Relaxed structures: P63/mmc La(0001) on I41/amd ZrSiO4(100)

10 cells of La(0001) on 3 of ZrSiO4(100), with [1-100] along [010]; the film is strained by +1.7% and −4.2% in the plane and +1.6% along its normal. The learned potential PET-MAD placed the film on the substrate, for up to three pairs of terminations. DFT then relaxed up to 6 Å on each side of the interface, with the rest of the substrate held and the rest of the film rigid, and the same atoms of each slab alone.

The interface (La40O144Si36Zr36), relaxed in r2SCAN+rVV10:
256
Lattice="0 6.6055 0 -17.9689 0 0 0 0 43.2" pbc="T T F"
O -13.22 3.301 6.997
O -7.23 3.301 6.997
O -1.24 3.301 6.997
O -12.238 6.604 6.995
O -6.248 6.604 6.995
O -0.259 6.604 6.995
O -14.582 1.187 8.041
O -8.592 1.187 8.041
O -2.603 1.187 8.041
O -16.862 2.111 8.04
O -10.872 2.111 8.04
O -4.883 2.111 8.04
O -16.863 4.492 8.039
O -10.873 4.492 8.039
O -4.884 4.492 8.039
O -14.584 5.413 8.039
O -8.594 5.413 8.039
O -2.604 5.413 8.039
Si -12.011 3.301 8.055
Si -6.021 3.301 8.055
Si -0.032 3.301 8.055
Si -13.445 6.603 8.055
Si -7.455 6.603 8.055
Si -1.465 6.603 8.055
Zr -14.904 3.301 8.216
Zr -8.914 3.301 8.216
Zr -2.924 3.301 8.216
Zr -16.544 6.603 8.215
Zr -10.554 6.603 8.215
Zr -4.564 6.603 8.215
O -12.988 3.302 9.403
O -6.999 3.302 9.403
O -1.009 3.302 9.403
O -12.466 6.604 9.402
O -6.476 6.604 9.402
O -0.487 6.604 9.402
O -15.377 3.302 10.253
O -9.387 3.302 10.253
O -3.398 3.302 10.253
O -16.07 6.604 10.253
O -10.081 6.604 10.253
O -4.091 6.604 10.253
Zr -11.998 0 11.466
Zr -6.009 0 11.466
Zr -0.019 0 11.466
O -13.914 1.22 11.473
O -7.924 1.22 11.473
O -1.935 1.22 11.473
O -17.533 2.082 11.474
O -11.543 2.082 11.474
O -5.554 2.082 11.474
Si -16.464 3.302 11.47
Zr -13.457 3.303 11.466
Si -10.474 3.302 11.47
Zr -7.467 3.303 11.466
Si -4.484 3.302 11.47
Zr -1.478 3.303 11.466
O -17.532 4.522 11.474
O -11.543 4.522 11.474
O -5.553 4.522 11.474
O -13.913 5.385 11.474
O -7.923 5.385 11.474
O -1.933 5.385 11.474
Si -14.982 6.604 11.469
Si -8.993 6.604 11.469
Si -3.003 6.604 11.469
O -16.047 0 12.688
O -10.058 0 12.688
O -4.068 0 12.688
O -15.398 3.303 12.688
O -9.409 3.303 12.688
O -3.419 3.303 12.688
O -12.404 0 13.555
O -6.414 0 13.555
O -0.424 0 13.555
O -13.052 3.303 13.555
O -7.063 3.303 13.555
O -1.073 3.303 13.555
Zr -16.471 0 14.773
Si -13.477 0 14.773
Zr -10.482 0 14.773
Si -7.487 0 14.773
Zr -4.492 0 14.773
Si -1.497 0 14.773
O -14.55 1.218 14.773
O -8.56 1.218 14.773
O -2.571 1.218 14.773
O -16.896 2.085 14.773
O -10.906 2.085 14.773
O -4.917 2.085 14.773
Zr -14.974 3.303 14.773
Si -11.979 3.303 14.773
Zr -8.985 3.303 14.773
Si -5.99 3.303 14.773
Zr -2.995 3.303 14.773
Si 0 3.303 14.773
O -16.896 4.521 14.773
O -10.906 4.521 14.773
O -4.917 4.521 14.773
O -14.55 5.387 14.773
O -8.56 5.387 14.773
O -2.571 5.387 14.773
O -12.404 0 15.991
O -6.414 0 15.991
O -0.424 0 15.991
O -13.052 3.303 15.991
O -7.063 3.303 15.991
O -1.073 3.303 15.991
O -16.047 0 16.857
O -10.058 0 16.857
O -4.068 0 16.857
O -15.398 3.303 16.857
O -9.409 3.303 16.857
O -3.419 3.303 16.857
Si -14.974 0 18.076
Zr -11.979 0 18.076
Si -8.985 0 18.076
Zr -5.99 0 18.076
Si -2.995 0 18.076
Zr 0 0 18.076
O -13.901 1.218 18.076
O -7.911 1.218 18.076
O -1.922 1.218 18.076
O -17.545 2.085 18.076
O -11.555 2.085 18.076
O -5.565 2.085 18.076
Si -16.471 3.303 18.076
Zr -13.477 3.303 18.076
Si -10.482 3.303 18.076
Zr -7.487 3.303 18.076
Si -4.492 3.303 18.076
Zr -1.497 3.303 18.076
O -17.545 4.521 18.076
O -11.555 4.521 18.076
O -5.565 4.521 18.076
O -13.901 5.387 18.076
O -7.911 5.387 18.076
O -1.922 5.387 18.076
O -16.047 0 19.294
O -10.058 0 19.294
O -4.068 0 19.294
O -15.398 3.303 19.294
O -9.409 3.303 19.294
O -3.419 3.303 19.294
O -12.404 0 20.16
O -6.414 0 20.16
O -0.424 0 20.16
O -13.052 3.303 20.16
O -7.063 3.303 20.16
O -1.073 3.303 20.16
Si -13.483 0.002 21.372
Zr -10.484 0.006 21.38
Zr -4.494 0 21.377
Si -1.503 0 21.375
O -14.56 1.215 21.361
O -8.559 1.22 21.368
O -2.57 1.224 21.381
O -16.904 2.078 21.38
O -10.896 2.089 21.358
O -4.909 2.085 21.376
Si -17.965 3.306 21.373
Zr -14.97 3.298 21.378
Si -11.973 3.303 21.373
Zr -8.982 3.303 21.376
Si -5.985 3.3 21.374
Zr -2.993 3.31 21.384
O -16.885 4.517 21.36
O -10.906 4.526 21.378
O -4.918 4.522 21.37
O -14.544 5.381 21.378
O -8.568 5.388 21.373
O -2.583 5.393 21.359
Zr -16.477 6.6 21.38
Si -7.492 6.603 21.373
O -12.424 0.02 22.596
O -13.023 3.284 22.604
O -7.043 3.298 22.597
O -1.057 3.33 22.598
O -6.434 6.601 22.596
O -0.451 6.581 22.603
O -10.033 0.06 23.479
O -15.421 3.272 23.463
O -9.442 3.296 23.476
O -3.45 3.363 23.485
O -16.024 6.569 23.464
O -4.042 6.591 23.48
Si -8.989 0.049 24.718
Zr -5.952 0.074 24.675
O -13.941 1.211 24.738
O -1.951 1.219 24.73
O -17.551 2.056 24.743
O -5.53 2.112 24.736
Si -16.469 3.265 24.695
Zr -13.505 3.277 24.688
Si -10.475 3.295 24.72
Zr -1.518 3.263 24.682
Zr -7.528 3.376 24.673
Si -4.489 3.352 24.729
O -7.952 5.413 24.715
Zr -17.941 6.584 24.694
Si -14.976 6.568 24.694
Zr -11.96 6.572 24.678
Si -3.003 6.594 24.719
O -7.9 1.26 24.826
O -11.542 2.064 24.803
O -17.501 4.516 24.751
O -11.534 4.522 24.758
O -5.575 4.563 24.844
O -13.898 5.356 24.767
O -1.931 5.367 24.811
O -15.425 3.284 25.944
O -16.019 6.603 25.942
O -10.037 0.024 25.962
O -9.429 3.242 25.97
O -3.438 3.327 25.971
O -4.038 6.547 25.977
La -11.221 1.734 27.541
La -2.216 5.044 27.53
La -14.734 1.597 27.669
La -7.596 1.72 27.657
La -16.684 4.911 27.666
La -5.825 5.038 27.654
La -9.397 4.986 27.834
La -3.976 1.684 27.859
La -12.919 4.865 27.991
La -0.538 1.571 28.068
La -14.774 6.435 30.634
La -9.371 3.032 30.665
La -16.527 3.127 30.688
La -5.809 3.142 30.696
La -2.181 3.194 30.743
La -3.965 6.329 30.691
La -7.542 6.439 30.675
La -11.172 6.473 30.726
La -12.938 3.088 30.797
La -0.415 6.407 30.822
La -14.725 1.718 33.734
La -11.131 1.718 33.734
La -7.537 1.718 33.734
La -3.943 1.718 33.734
La -0.35 1.718 33.734
La -16.522 5.02 33.734
La -12.928 5.02 33.734
La -9.334 5.02 33.734
La -5.74 5.02 33.734
La -2.146 5.02 33.734
La -16.56 0.69 36.538
La -12.966 0.69 36.538
La -9.373 0.69 36.538
La -5.779 0.69 36.538
La -2.185 0.69 36.538
La -14.763 3.993 36.538
La -11.169 3.993 36.538
La -7.576 3.993 36.538
La -3.982 3.993 36.538
La -0.388 3.993 36.538

The strained slab of P63/mmc La(0001) alone (La40), relaxed in r2SCAN+rVV10:
40
Lattice="0 6.6055 0 -17.9689 0 0 0 0 22.4" pbc="T T F"
La -12.369 0.949 6.576
La -8.868 0.895 6.648
La -5.257 0.958 6.59
La -1.682 0.983 6.566
La -17.777 4.243 6.572
La -14.296 4.228 6.587
La -3.426 4.249 6.634
La -10.668 4.295 6.641
La -7.013 4.321 6.598
La -16.046 1.016 6.658
La -12.514 2.803 9.395
La -5.278 2.818 9.405
La -1.592 2.787 9.389
La -8.818 2.851 9.379
La -17.902 6.087 9.388
La -14.215 6.11 9.374
La -7.022 6.129 9.434
La -3.48 6.146 9.384
La -16.067 2.872 9.473
La -10.687 6.169 9.486
La -16.222 1.484 12.725
La -12.628 1.484 12.725
La -9.034 1.484 12.725
La -5.44 1.484 12.725
La -1.846 1.484 12.725
La -14.425 4.786 12.725
La -10.831 4.786 12.725
La -7.237 4.786 12.725
La -3.643 4.786 12.725
La -0.05 4.786 12.725
La -14.463 0.456 15.529
La -10.869 0.456 15.529
La -7.276 0.456 15.529
La -3.682 0.456 15.529
La -0.088 0.456 15.529
La -16.26 3.759 15.529
La -12.666 3.759 15.529
La -9.073 3.759 15.529
La -5.479 3.759 15.529
La -1.885 3.759 15.529
